Computed properties of Ti3W3Au2 (R32)

This crystal was built from Ti3Nb3Au2 (R32; itself a constructed crystal) by replacing Nb by W.

Our DFT code relaxed the cell in r2SCAN, with our DFT code's soft PAW datasets, plane waves to 500 eV, Gaussian smearing of 0.1 eV. That geometry also served for the hybrid HSE06 (our DFT code). A copy was also relaxed with PBEsol (our DFT code) and the machine-learned potential PET-MAD-S 1.6.

Computing times, on virtual CPUs of a shared AMD EPYC server
Method | k-points | One run
r2SCAN (our DFT code) | 7×7×7 | 66 s on 1 CPU
PBEsol (our DFT code) | 7×7×7 | 45 s on 1 CPU
MS-PBEl (VASP) | 7×7×7 | not given
r2SCAN+rVV10 (our DFT code) | 7×7×7 | 38 s on 1 CPU
HISS (our DFT code) | 6×6×6 | 80 s on 4 CPUs
HSE06 (our DFT code) | 6×6×6 | 70 s on 4 CPUs
PET-MAD-S 1.6 | n/a | under 1 s on 1 CPU
PBEsol+DMFT (w2dynamics) | 8×8×8 | not given
One run is the wall time to compute the 8-atom cell from scratch, at fixed geometry with those k-points, plus any analysis of its bands, orbitals and charges, which differs between methods. DMFT's k-points and times are for primitive cells, which can have fewer atoms, and one run covers its bands and all the iterations of its loop.

HSE06 tends to make a metal's bands too wide and its moments too large, so a GGA is often nearer to measurement. The density of states is a broadened average over interpolated bands, and can be 20% or more from the value at the Fermi level itself.

The crystal is trigonal (R32). Its primitive cell in fractional coordinates:
a, b, c = 5.055, 5.055, 5.055 Å; α, β, γ = 89.2°, 89.2°, 89.2°
Ti 0.259 0.741 0
Ti 0 0.259 0.741
Ti 0.741 0 0.259
W 0.2674 0.7326 0.5
W 0.5 0.2674 0.7326
W 0.7326 0.5 0.2674
Au 0.2333 0.2333 0.2333
Au 0.7667 0.7667 0.7667

At 0 K, r2SCAN finds no imaginary vibration in a supercell of 64 atoms.

Property | Method and value
Formation energy (eV/atom) | r2SCAN gives −0.071, PBEsol gives −0.109, PET-MAD-S 1.6 gives −0.100
Volume per atom (Å³) | r2SCAN gives 16.14, PBEsol gives 15.82, PET-MAD-S 1.6 gives 16.11
Bulk modulus (GPa) | PBEsol gives 213, PET-MAD-S 1.6 gives 196
Density of states at E_F (states/eV per atom) | r2SCAN gives 0.90, HSE06 gives 0.64, PBEsol gives 0.98
Shear modulus (GPa) | PBEsol gives 89, PET-MAD-S 1.6 gives 91
Debye temperature from elasticity (K) | PBEsol gives 332, PET-MAD-S 1.6 gives 336
Highest phonon at Γ (cm⁻¹) | PBEsol gives 316, PET-MAD-S 1.6 gives 315

It has no band gap in r2SCAN, and the states at the Fermi level are mainly W d and Ti d. It has none in HISS or HSE06 either. Dynamical mean-field theory (PBEsol+DMFT in w2dynamics; U = 3.7 eV and J = 0.57 eV on Ti d) describes the paramagnet at 600 K. Such results depend on U and J. The paramagnet is a Fermi liquid. It has a mass enhancement of 1.1 and no large unscreened d moment.